Relaxed structures from a DFT study of an O vacancy in a stack of amorphous SiO2 between Ru(0001) electrodes with 1.1 more O per nm²

They can include metastable forms and reference structures, such as a clean host or a free molecule. Learned potentials proposed many of the starting structures, and made any amorphous part.

A periodic cell (O73Ru75Si36), relaxed in r2SCAN:
184
Lattice="9.7515 0 0 0.3751 9.7442 0 0.5397 -0.2174 29.5115" pbc="T T T"
Ru 9.441 0.501 0.048
Ru 2.267 1.201 -0.001
Ru 7.551 2.511 0.032
Ru 3.076 3.821 0.017
Ru 5.698 4.45 0.035
Ru 1.236 5.758 0.036
Ru 3.773 6.341 0.009
Ru 6.451 7.009 0.048
Ru 4.575 8.928 0.043
Ru 9.078 7.695 0.054
Ru 1.936 8.374 0.084
Ru 7.201 9.613 0.06
Ru 1.935 2.717 2.042
Ru 1.182 0.128 2.095
Ru 3.806 0.764 2.058
Ru 6.432 1.419 2.051
Ru 9.07 2.056 2.081
Ru 4.559 3.355 2.055
Ru 7.186 4.012 2.074
Ru 9.813 4.652 2.079
Ru 2.692 5.302 2.103
Ru 5.318 5.958 2.069
Ru 7.929 6.609 2.081
Ru 0.778 7.236 2.119
Ru 3.455 7.895 2.108
Ru 6.075 8.551 2.098
Ru 8.701 9.203 2.095
Ru 9.444 0.558 4.226
Ru 2.332 1.209 4.22
Ru 4.952 1.846 4.213
Ru 7.568 2.493 4.228
Ru 0.449 3.146 4.232
Ru 3.073 3.788 4.225
Ru 5.697 4.442 4.227
Ru 8.328 5.093 4.223
Ru 1.196 5.733 4.228
Ru 3.833 6.391 4.229
Ru 6.447 7.036 4.242
Ru 9.076 7.691 4.244
Ru 1.945 8.34 4.225
Ru 4.576 9 4.224
Ru 7.194 9.648 4.233
Ru 1.199 0.112 6.361
Ru 3.822 0.762 6.369
Ru 6.443 1.413 6.396
Ru 9.075 2.063 6.369
Ru 1.943 2.711 6.371
Ru 4.574 3.358 6.381
Ru 7.194 4.011 6.368
Ru 9.819 4.659 6.375
Ru 2.698 5.311 6.385
Ru 5.313 5.955 6.374
Ru 7.954 6.589 6.361
Ru 0.84 7.26 6.36
Ru 3.445 7.913 6.37
Ru 6.062 8.558 6.369
Ru 8.707 9.215 6.361
Ru 9.466 0.578 8.415
Ru 2.326 1.206 8.429
Ru 4.942 1.861 8.426
Ru 7.562 2.474 8.423
Ru 0.479 3.134 8.425
Ru 3.063 3.796 8.427
Ru 5.67 4.415 8.428
Ru 8.31 5.061 8.447
Ru 1.246 5.743 8.426
Ru 3.811 6.4 8.427
Ru 6.483 7.086 8.426
Ru 9.054 7.728 8.4
Ru 1.963 8.355 8.427
Ru 4.534 8.991 8.428
Ru 7.212 9.66 8.43
O 7.8 7.803 10.083
O 8.12 5.17 10.421
Si 8.108 6.597 11.163
O 9.579 6.853 11.845
O 6.889 6.66 12.232
O 5.526 8.904 12.655
O 2.668 0.488 12.896
O 4.313 6.523 12.995
Si 5.722 7.33 13.099
O 1.843 5.601 13.167
Si 0.696 6.772 13.2
Si 4.193 0.177 13.476
O 1.487 8.151 13.498
O 4.928 1.56 13.898
Si 3.323 5.573 13.868
O 4.064 4.127 13.979
Si 2.387 9.307 14.12
O 9.333 6.63 14.365
O 6.2 7.258 14.63
O 3.912 8.988 14.691
Si 4.356 2.78 14.833
O 10.033 2.652 14.914
O 7.9 4.358 15.104
O 1.215 0.324 15.302
O 2.937 2.296 15.397
O 3.028 6.122 15.372
Si 8.701 5.765 15.546
Si 1.447 1.868 15.739
Si 9.06 3.496 15.904
O 5.362 2.997 16.089
Si 6.308 7.251 16.223
O 9.871 4.922 16.304
O 7.775 6.636 16.53
Si 3.488 6.538 16.85
O 6.279 8.761 16.778
O 5.118 6.38 16.91
O 3.125 8.083 17.202
O 1.259 2.261 17.315
Si 5.642 2.747 17.669
O 6.333 1.297 17.935
Si 9.581 2.692 18.046
O 2.724 5.686 18.014
Si 6.201 9.533 18.188
O 6.697 3.804 18.269
O 4.235 2.883 18.444
O 4.304 -0.091 18.706
Si 3.396 8.69 18.682
O 9.248 4.109 18.823
O 2.134 9.573 19.091
O 9.584 1.606 19.273
Si 7.729 4.472 19.312
O 7.321 6.031 19.329
O 7.024 8.709 19.299
Si 2.832 6.02 19.62
O 3.692 7.414 19.672
Si 3.661 3.108 19.934
Si 1.201 1.053 19.979
O 2.281 2.272 20.119
Si 7.517 7.422 20.124
O 3.462 4.684 20.251
O 9.092 7.609 20.349
O 1.541 6.35 20.518
O 7.665 3.859 20.812
O 4.816 2.685 20.999
O 0.853 0.403 21.402
Si 10.042 6.837 21.398
O 6.778 7.26 21.561
O 9.354 5.513 22.035
Si 8.463 4.168 22.181
O 3.606 1.042 22.484
Si 4.665 2.265 22.541
O 10.261 7.905 22.598
O 9.381 2.921 22.685
Si 1.279 9.326 22.783
Si 6.693 7.889 23.045
O 7.749 9.149 23.102
O 5.993 1.649 23.212
O 5.215 8.501 23.247
O 7.328 4.372 23.303
O 2.693 8.74 23.29
O 4.138 3.506 23.447
Si 4.04 9.548 23.522
O 0.532 0.716 23.898
Si 6.945 0.654 24.055
Si 9.507 2.126 24.107
O 6.939 6.773 24.197
O 8.067 1.631 24.649
Si 7.054 5.214 24.646
Si 4.193 4.137 24.938
O 3.774 0.535 24.964
O 3.249 5.424 25.098
O 10.111 3.138 25.227
O 6.271 -0.15 25.273
O 5.697 4.612 25.298
O 8.233 4.985 25.717
O 3.624 3.002 25.984
Si 9.632 4.347 26.243
O 0.93 5.589 26.217
Si 3.805 1.442 26.289
O 2.701 7.69 26.316
Si 2.471 6.064 26.375
Si 5.953 -0.185 26.842
O 5.256 1.314 27.088
O 2.713 0.624 27.21
O 5.038 8.574 27.236
Si 3.326 8.676 27.479
O 7.678 9.221 27.585
O 9.473 3.748 27.749
O 3.044 5.479 27.792
Ru 5.454 1.655 29.49
Ru 0.929 2.951 29.508
Ru 8.862 4.85 29.505

A periodic cell (O73Ru75Si36), relaxed in r2SCAN:
184
Lattice="9.7515 0 0 0.3751 9.7442 0 0.5397 -0.2174 29.5115" pbc="T T T"
Ru 9.404 0.459 0.042
Ru 7.511 2.466 0.028
Ru 3.039 3.773 0.011
Ru 5.66 4.404 0.031
Ru 1.199 5.712 0.03
Ru 3.733 6.297 0.005
Ru 6.41 6.966 0.044
Ru 9.042 7.654 0.05
Ru 4.538 8.884 0.038
Ru 1.902 8.333 0.07
Ru 7.165 9.566 0.064
Ru 6.393 1.376 2.05
Ru 1.893 2.672 2.032
Ru 4.52 3.308 2.05
Ru 1.143 0.084 2.087
Ru 3.767 0.72 2.052
Ru 9.029 2.012 2.076
Ru 7.147 3.968 2.068
Ru 9.771 4.608 2.072
Ru 2.651 5.257 2.096
Ru 5.278 5.914 2.064
Ru 7.891 6.564 2.076
Ru 0.74 7.193 2.111
Ru 3.413 7.851 2.101
Ru 6.034 8.507 2.097
Ru 8.663 9.159 2.092
Ru 9.403 0.513 4.222
Ru 2.29 1.165 4.215
Ru 4.909 1.802 4.21
Ru 7.527 2.449 4.226
Ru 0.407 3.102 4.225
Ru 3.032 3.743 4.219
Ru 5.655 4.397 4.224
Ru 8.286 5.049 4.219
Ru 1.153 5.69 4.222
Ru 3.791 6.346 4.225
Ru 6.406 6.991 4.239
Ru 9.035 7.646 4.24
Ru 1.902 8.295 4.22
Ru 4.533 8.956 4.22
Ru 7.153 9.603 4.23
Ru 1.155 0.068 6.358
Ru 3.778 0.718 6.365
Ru 6.399 1.368 6.392
Ru 9.032 2.019 6.365
Ru 1.899 2.667 6.368
Ru 4.529 3.314 6.382
Ru 7.153 3.966 6.364
Ru 9.778 4.613 6.369
Ru 2.653 5.266 6.38
Ru 5.268 5.911 6.372
Ru 7.915 6.546 6.361
Ru 0.793 7.215 6.36
Ru 3.4 7.868 6.366
Ru 6.016 8.515 6.367
Ru 8.664 9.166 6.361
Ru 9.419 0.536 8.412
Ru 2.278 1.163 8.429
Ru 4.898 1.814 8.422
Ru 7.518 2.424 8.419
Ru 0.431 3.091 8.421
Ru 3.009 3.752 8.423
Ru 5.637 4.369 8.43
Ru 8.247 5.013 8.443
Ru 1.198 5.702 8.425
Ru 3.757 6.356 8.423
Ru 6.435 7.045 8.418
Ru 9.006 7.676 8.414
Ru 1.917 8.308 8.424
Ru 4.488 8.948 8.424
Ru 7.165 9.616 8.427
O 7.751 7.75 10.101
O 7.788 5.112 10.391
Si 7.953 6.511 11.173
O 9.437 6.567 11.853
O 6.811 6.7 12.306
O 2.735 0.669 12.394
O 5.405 8.913 12.747
O 1.243 8.466 12.771
O 4.334 6.416 13.143
Si 0.599 7.01 13.097
Si 5.659 7.353 13.199
Si 1.696 -0.089 13.441
Si 4.006 0.247 13.381
O 1.778 5.926 13.403
O 4.677 1.573 14.038
Si 3.243 5.639 14.065
O 3.646 4.056 14.201
O 0.746 0.94 14.257
O 9.365 7.25 14.37
O 3.342 9.165 14.389
O 6.151 7.416 14.726
Si 4.024 2.705 15.035
O 0.862 3.549 15.026
Si 1.126 1.99 15.431
O 8.507 4.929 15.569
O 3.219 6.242 15.561
O 2.725 1.987 15.711
Si 8.972 6.494 15.731
Si 9.975 4.454 16.231
O 5.037 3.046 16.262
Si 6.343 7.612 16.295
O 0.617 6.045 16.506
O 7.903 7.303 16.606
O 6.12 9.148 16.749
O 9.957 1.657 16.752
Si 3.632 6.719 17.024
O 5.274 6.685 17.099
O 3.195 8.243 17.4
Si 5.272 2.832 17.851
Si 9.69 2.853 17.873
O 6.213 1.531 18.14
O 8.262 3.556 18.186
O 2.94 5.792 18.175
Si 5.869 -0.042 18.266
O 3.844 2.747 18.628
O 5.902 4.101 18.628
Si 3.444 8.862 18.881
O 4.469 -0.127 19.035
O 7.249 8.754 19.109
O 1.966 0.237 19.152
Si 7.366 4.422 19.213
O 7.443 6.038 19.188
O 10.064 2.217 19.308
Si 2.899 6.11 19.782
O 3.507 7.612 19.938
Si 7.617 7.442 19.98
Si 1.385 1.354 20.156
Si 3.723 3.25 20.172
O 9.179 7.58 20.3
O 3.673 4.848 20.418
O 1.509 6.163 20.591
O 2.388 2.506 20.703
O 7.775 3.899 20.692
O 4.992 2.772 21.076
O 0.781 0.471 21.359
Si 10.04 6.808 21.422
O 6.802 7.333 21.392
Si 8.437 4.167 22.136
O 9.282 5.551 22.114
O 3.758 0.983 22.411
Si 4.753 2.247 22.577
O 10.276 7.936 22.562
O 9.339 2.919 22.675
Si 1.295 9.361 22.725
Si 6.719 7.868 22.922
O 7.755 9.14 23.048
O 7.232 4.307 23.201
O 5.233 8.422 23.202
O 2.72 8.759 23.175
O 6.047 1.653 23.317
O 4.11 3.442 23.468
Si 4.09 9.507 23.461
O 0.605 0.742 23.864
O 6.987 6.726 24.041
Si 6.989 0.593 24.081
Si 9.525 2.119 24.092
Si 7.028 5.182 24.543
O 8.134 1.54 24.681
O 3.795 0.492 24.913
Si 4.173 4.105 24.94
O 3.191 5.363 25.098
O 10.126 3.137 25.206
O 5.668 4.645 25.245
O 6.683 9.49 25.267
O 8.212 4.938 25.607
O 3.656 2.955 25.997
Si 9.596 4.337 26.208
O 0.875 5.596 26.21
Si 3.821 1.384 26.253
O 2.68 7.653 26.297
Si 2.426 6.032 26.367
Si 6.324 9.475 26.83
O 5.268 1.237 27.055
O 2.716 0.576 27.168
O 5.021 8.509 27.222
Si 3.309 8.636 27.46
O 7.659 9.123 27.597
O 9.413 3.747 27.714
O 2.994 5.444 27.785
Ru 2.773 0.941 29.498
Ru 5.421 1.609 29.484
Ru 0.891 2.909 29.498
Ru 8.821 4.804 29.493

A periodic cell (O73Ru75Si36), relaxed in HSE06:
184
Lattice="9.7515 0 0 0.3751 9.7442 0 0.5397 -0.2174 29.5115" pbc="T T T"
Ru 2.272 1.179 0.026
Ru 4.915 1.875 0.003
Ru 0.378 3.192 0.026
Ru 3.073 3.843 0.048
Ru 8.32 5.04 0.028
Ru 3.738 6.341 0.045
Ru 9.454 0.48 0.076
Ru 7.55 2.537 0.064
Ru 5.706 4.445 0.064
Ru 1.256 5.738 0.075
Ru 6.474 7.03 0.069
Ru 9.056 7.722 0.078
Ru 1.948 8.378 0.123
Ru 4.574 8.929 0.065
Ru 7.198 9.604 0.098
Ru 6.432 1.424 2.049
Ru 1.933 2.716 2.035
Ru 1.19 0.133 2.095
Ru 3.805 0.771 2.057
Ru 9.072 2.063 2.084
Ru 4.568 3.36 2.052
Ru 7.182 4.016 2.071
Ru 9.811 4.655 2.084
Ru 2.689 5.305 2.106
Ru 5.323 5.965 2.061
Ru 7.934 6.607 2.076
Ru 0.778 7.237 2.114
Ru 3.456 7.897 2.118
Ru 6.079 8.553 2.101
Ru 8.697 9.212 2.094
Ru 9.441 0.568 4.193
Ru 2.339 1.22 4.194
Ru 4.955 1.856 4.181
Ru 7.569 2.498 4.207
Ru 0.455 3.153 4.203
Ru 3.074 3.79 4.186
Ru 5.697 4.452 4.197
Ru 8.333 5.098 4.197
Ru 1.193 5.741 4.209
Ru 3.839 6.394 4.199
Ru 6.45 7.037 4.211
Ru 9.08 7.696 4.209
Ru 1.944 8.34 4.192
Ru 4.581 9.015 4.191
Ru 7.199 9.655 4.204
Ru 1.197 0.117 6.295
Ru 3.832 0.766 6.312
Ru 6.441 1.42 6.339
Ru 9.08 2.07 6.318
Ru 1.945 2.721 6.315
Ru 4.57 3.363 6.332
Ru 7.192 4.019 6.315
Ru 9.815 4.66 6.321
Ru 2.705 5.312 6.33
Ru 5.314 5.964 6.308
Ru 7.957 6.592 6.3
Ru 0.84 7.271 6.303
Ru 3.446 7.92 6.315
Ru 6.057 8.566 6.299
Ru 8.713 9.223 6.298
Ru 9.456 0.594 8.325
Ru 2.326 1.219 8.338
Ru 4.948 1.905 8.337
Ru 7.542 2.477 8.338
Ru 0.493 3.126 8.34
Ru 3.045 3.781 8.329
Ru 5.693 4.391 8.345
Ru 1.271 5.751 8.344
Ru 3.771 6.428 8.336
Ru 6.518 7.115 8.336
Ru 9.017 7.719 8.306
Ru 2 8.348 8.336
Ru 4.518 8.973 8.338
Ru 7.24 9.649 8.333
Ru 8.29 5.077 8.354
O 7.811 7.788 9.998
O 8.076 5.158 10.322
Si 8.092 6.575 11.079
O 9.559 6.796 11.786
O 6.874 6.674 12.15
O 5.487 8.896 12.605
O 2.641 0.477 12.846
O 4.332 6.486 12.979
Si 5.722 7.327 13.046
O 1.854 5.597 13.123
Si 0.681 6.741 13.139
Si 4.158 0.162 13.437
O 1.441 8.142 13.422
Si 3.322 5.557 13.848
O 4.894 1.536 13.886
O 4.045 4.105 13.986
Si 2.345 9.29 14.053
O 9.335 6.573 14.312
O 6.227 7.291 14.569
O 3.863 8.963 14.63
Si 4.328 2.751 14.831
O 9.997 2.629 14.899
O 7.885 4.332 15.096
O 1.176 0.3 15.239
O 3.014 6.119 15.343
O 2.903 2.264 15.372
Si 8.696 5.739 15.508
Si 1.413 1.833 15.704
Si 9.04 3.474 15.899
O 5.324 2.956 16.098
Si 6.32 7.265 16.162
O 9.849 4.899 16.289
O 7.775 6.632 16.474
O 6.304 8.765 16.738
O 5.121 6.401 16.838
Si 3.492 6.537 16.815
O 3.112 8.071 17.188
O 1.228 2.208 17.282
Si 5.638 2.72 17.675
O 6.344 1.276 17.93
Si 9.568 2.649 18.031
O 2.757 5.67 17.986
Si 6.217 9.507 18.161
O 6.691 3.78 18.276
O 4.249 2.848 18.477
O 4.321 -0.128 18.673
Si 3.404 8.669 18.666
O 9.237 4.064 18.809
O 2.159 9.561 19.097
O 9.594 1.573 19.265
Si 7.732 4.44 19.317
O 7.332 6 19.349
O 7.033 8.671 19.264
Si 2.838 6.004 19.591
O 3.698 7.394 19.65
Si 1.212 1.036 19.978
Si 3.66 3.094 19.954
O 2.279 2.262 20.117
Si 7.516 7.405 20.123
O 3.455 4.672 20.238
O 9.087 7.602 20.353
O 1.536 6.342 20.47
O 7.688 3.839 20.823
O 4.792 2.679 21.043
O 0.88 0.395 21.407
Si 10.057 6.829 21.379
O 6.767 7.288 21.559
O 9.379 5.504 22.02
Si 8.486 4.166 22.187
O 3.587 1.055 22.557
Si 4.656 2.264 22.586
O 10.294 7.895 22.574
O 9.401 2.928 22.713
Si 1.291 9.323 22.79
Si 6.684 7.892 23.053
O 7.74 9.144 23.14
O 5.977 1.633 23.252
O 7.357 4.384 23.31
O 5.213 8.511 23.275
O 2.691 8.746 23.34
O 4.151 3.514 23.487
Si 4.038 9.55 23.577
O 0.518 0.71 23.897
Si 6.938 0.645 24.095
Si 9.506 2.122 24.126
O 6.935 6.77 24.195
O 8.065 1.629 24.659
Si 7.077 5.219 24.653
O 3.787 0.511 25.03
Si 4.224 4.13 24.98
O 3.282 5.411 25.162
O 6.284 -0.146 25.331
O 10.1 3.123 25.262
O 5.731 4.607 25.315
O 8.258 5.004 25.724
O 3.673 2.983 26.02
Si 3.833 1.428 26.347
Si 9.638 4.343 26.273
O 0.957 5.567 26.252
Si 2.491 6.051 26.428
O 2.729 7.674 26.368
Si 5.977 -0.193 26.905
O 5.28 1.304 27.155
O 2.738 0.621 27.273
O 5.056 8.575 27.31
Si 3.338 8.665 27.534
O 7.703 9.191 27.633
O 9.459 3.759 27.781
O 3.055 5.468 27.848
